Relaxed structures: In0.25Ga0.75As/GaAs on In0.25Ga0.75As(110)

Each layer is strained to the substrate's lattice, and an alloy is one quasirandom cell.

A superlattice of the two layers (As64Ga56In8), relaxed in r2SCAN:
128
Lattice="8.1459 0 0 0 11.52 0 0 0 32.1343" pbc="T T T"
As 2.036 4.4 0.947
As 6.111 4.367 0.919
As 2.129 10.035 0.914
Ga 4.091 5.774 0.992
Ga 8.128 5.779 1
As 6.019 9.946 1.048
Ga 4.095 11.466 0.998
In 8.124 11.477 0.985
As 4.073 1.245 3.078
In 2.059 2.887 3.082
In 6.087 2.886 3.078
As 4.157 7.079 3.092
As 8.054 7.105 3.086
In 2.047 8.605 3.089
Ga 6.088 8.584 3.11
As 0 1.331 3.175
As 6.108 10.038 5.139
As 2.047 4.407 5.2
As 6.096 4.383 5.211
Ga 4.085 5.768 5.164
Ga 8.129 5.772 5.165
As 2.032 10.12 5.219
Ga 4.088 11.476 5.166
Ga 8.127 11.484 5.179
As 4.087 1.447 7.148
As 8.136 1.53 7.073
Ga 2.054 2.898 7.132
Ga 6.094 2.891 7.132
As 0 7.231 7.15
As 4.071 7.209 7.138
Ga 2.05 8.609 7.136
Ga 6.093 8.602 7.139
As 2.036 4.383 9.098
As 6.108 4.357 9.088
Ga 4.087 5.763 9.135
Ga 8.129 5.766 9.132
As 2.127 10.037 9.093
Ga 4.093 11.468 9.13
As 6.021 9.954 9.179
In 8.126 11.486 9.161
As 4.073 1.251 11.209
In 2.061 2.895 11.249
As 4.159 7.065 11.239
As 8.055 7.099 11.214
Ga 6.088 8.577 11.234
In 6.084 2.895 11.258
In 2.05 8.595 11.257
As 0 1.342 11.355
Ga 4.088 5.78 13.331
Ga 8.127 5.782 13.302
As 6.107 10.033 13.255
Ga 4.089 11.474 13.29
Ga 8.125 11.476 13.346
As 2.04 4.414 13.369
As 6.103 4.382 13.401
As 2.034 10.119 13.381
As 4.079 1.458 15.254
As 8.138 1.458 15.294
Ga 2.035 2.879 15.286
Ga 6.109 2.877 15.324
As 0 7.236 15.286
As 4.072 7.244 15.299
Ga 2.035 8.646 15.327
Ga 6.11 8.642 15.28
Ga 0.001 0.009 17.276
Ga 4.072 0.01 17.256
As 2.037 4.334 17.273
As 6.108 4.344 17.291
Ga 0.001 5.759 17.261
Ga 4.07 5.76 17.267
As 2.035 10.112 17.293
As 6.11 10.113 17.255
As 4.074 1.465 19.245
As 0.001 7.224 19.243
As 4.072 7.224 19.246
Ga 6.109 8.646 19.235
As 8.145 1.467 19.255
Ga 2.037 2.884 19.256
Ga 6.109 2.886 19.265
Ga 2.037 8.645 19.262
Ga -0.001 0.004 21.229
Ga 4.075 0.004 21.228
As 2.037 4.348 21.231
As 6.109 4.349 21.236
Ga 0 5.768 21.229
Ga 4.074 5.767 21.229
As 2.037 10.106 21.236
As 6.11 10.101 21.225
As 0 1.466 23.204
As 4.075 1.465 23.21
Ga 2.038 2.886 23.207
Ga 6.11 2.886 23.208
As 0.001 7.226 23.211
As 4.074 7.226 23.208
Ga 2.038 8.645 23.21
Ga 6.11 8.645 23.211
Ga 0 0.004 25.178
Ga 4.075 0.004 25.193
As 2.038 4.348 25.186
As 6.11 4.348 25.183
Ga 0 5.768 25.194
Ga 4.075 5.77 25.19
As 2.037 10.108 25.182
As 6.111 10.104 25.195
As 0 1.461 27.15
As 4.075 1.462 27.178
Ga 2.037 2.88 27.157
Ga 6.111 2.881 27.152
As 0.002 7.229 27.178
As 4.073 7.238 27.166
Ga 2.036 8.654 27.161
Ga 6.112 8.654 27.187
Ga 0.003 0.015 29.136
As 2.046 4.346 29.128
As 6.104 4.354 29.114
Ga 4.073 5.758 29.127
As 2.037 10.109 29.141
Ga 4.074 0.01 29.171
Ga 0.003 5.761 29.157
As 6.112 10.111 29.179
As 8.145 1.547 31.054
Ga 2.057 2.913 31.121
Ga 6.096 2.91 31.088
As 0.002 7.224 31.142
As 4.075 7.193 31.114
Ga 2.055 8.609 31.086
Ga 6.094 8.607 31.135
As 4.084 1.461 31.171
